Relaxed surfaces of TiVC2 (R-3m)

Miller indices refer to the conventional cell with roughly a = 3.0 Å, c = 14.7 Å. A slab's termination, or an adsorbate's site, needn't be the most stable one. Unless it was free, the lattice is the bulk crystal's, which may come from another functional.

A (10-14) slab with O added as an adsorbate (C30OTi15V15), relaxed in r2SCAN with the first 36 atoms held:
61
Lattice="2.9886 5.9891 0 -5.9772 5.9891 0 0 0 23.214" pbc="T T F"
C -2.989 3.068 6.095
C 0 3.068 6.095
C -2.989 5.96 6.111
C 0 5.96 6.111
C -2.989 9.057 6.095
C -2.989 11.95 6.111
Ti -1.494 1.512 6.195
Ti -4.483 7.501 6.195
Ti -1.494 7.501 6.195
V -4.483 4.518 6.299
V -1.494 4.518 6.299
V 1.494 4.518 6.299
C -4.483 4.536 8.201
C -1.494 4.536 8.201
C 1.494 4.536 8.201
C -4.483 7.465 8.244
C -1.494 7.465 8.244
C 1.494 7.465 8.244
V 0 0.046 8.305
Ti 0 2.979 8.297
V -2.989 6.035 8.305
V 0 6.035 8.305
Ti -2.989 8.968 8.297
Ti 0 8.968 8.297
C 0 0.035 10.324
C -2.989 6.024 10.324
C 0 6.024 10.324
V -1.494 1.503 10.357
C 0 2.972 10.39
Ti -4.483 4.498 10.357
Ti -1.494 4.498 10.357
Ti 1.494 4.498 10.357
V -4.483 7.492 10.357
V -1.494 7.492 10.357
C -2.989 8.961 10.39
C 0 8.961 10.39
Ti 0 0.037 12.438
V 0.001 2.949 12.426
Ti -2.99 6.015 12.413
Ti 0.001 6.023 12.413
V -2.993 8.953 12.407
V 0.003 8.951 12.399
C -1.498 1.53 12.477
C -1.497 4.464 12.498
C 1.497 4.459 12.5
C -4.48 7.513 12.473
C -1.494 7.518 12.462
C -1.493 10.444 12.51
V 1.448 4.425 14.391
V -1.487 4.5 14.398
V -1.445 10.399 14.404
C -0.008 3.096 14.535
Ti -1.497 7.466 14.518
Ti -1.509 1.517 14.559
C -2.989 3.017 14.607
C -2.993 5.915 14.628
C -0.002 5.922 14.62
Ti -4.467 7.482 14.553
C -2.991 8.989 14.593
C -2.985 11.847 14.789
O 0.002 0.74 15.818

A (10-14) slab with O added as an adsorbate (C30OTi15V15), relaxed in r2SCAN with the first 36 atoms held:
61
Lattice="2.9886 5.9891 0 -5.9772 5.9891 0 0 0 23.214" pbc="T T F"
C -2.989 3.068 6.095
C 0 3.068 6.095
C -2.989 5.96 6.111
C 0 5.96 6.111
C -2.989 9.057 6.095
C -2.989 11.95 6.111
Ti -1.494 1.512 6.195
Ti -4.483 7.501 6.195
Ti -1.494 7.501 6.195
V -4.483 4.518 6.299
V -1.494 4.518 6.299
V 1.494 4.518 6.299
C -4.483 4.536 8.201
C -1.494 4.536 8.201
C 1.494 4.536 8.201
C -4.483 7.465 8.244
C -1.494 7.465 8.244
C 1.494 7.465 8.244
V 0 0.046 8.305
Ti 0 2.979 8.297
V -2.989 6.035 8.305
V 0 6.035 8.305
Ti -2.989 8.968 8.297
Ti 0 8.968 8.297
C 0 0.035 10.324
C -2.989 6.024 10.324
C 0 6.024 10.324
V -1.494 1.503 10.357
C 0 2.972 10.39
Ti -4.483 4.498 10.357
Ti -1.494 4.498 10.357
Ti 1.494 4.498 10.357
V -4.483 7.492 10.357
V -1.494 7.492 10.357
C -2.989 8.961 10.39
C 0 8.961 10.39
Ti 0.001 0.039 12.423
V -0.001 2.963 12.405
Ti -2.989 6.017 12.409
Ti 0.002 6.015 12.415
V -2.994 8.946 12.409
V 0.007 8.955 12.408
C -1.492 1.543 12.473
C -1.494 4.465 12.514
C 1.492 4.46 12.505
C -4.482 7.527 12.478
C -1.494 7.524 12.463
C -1.492 10.445 12.5
V -1.529 4.532 14.414
V 1.535 4.525 14.4
V -1.504 10.447 14.398
Ti -1.49 7.499 14.514
C -2.984 3.045 14.61
C -2.99 5.946 14.626
C 0.008 5.969 14.609
Ti -4.46 7.459 14.566
Ti 1.473 7.483 14.556
C -2.987 9.025 14.601
C -2.982 11.846 14.563
C -0.006 3.13 14.842
O 0 2.211 15.819
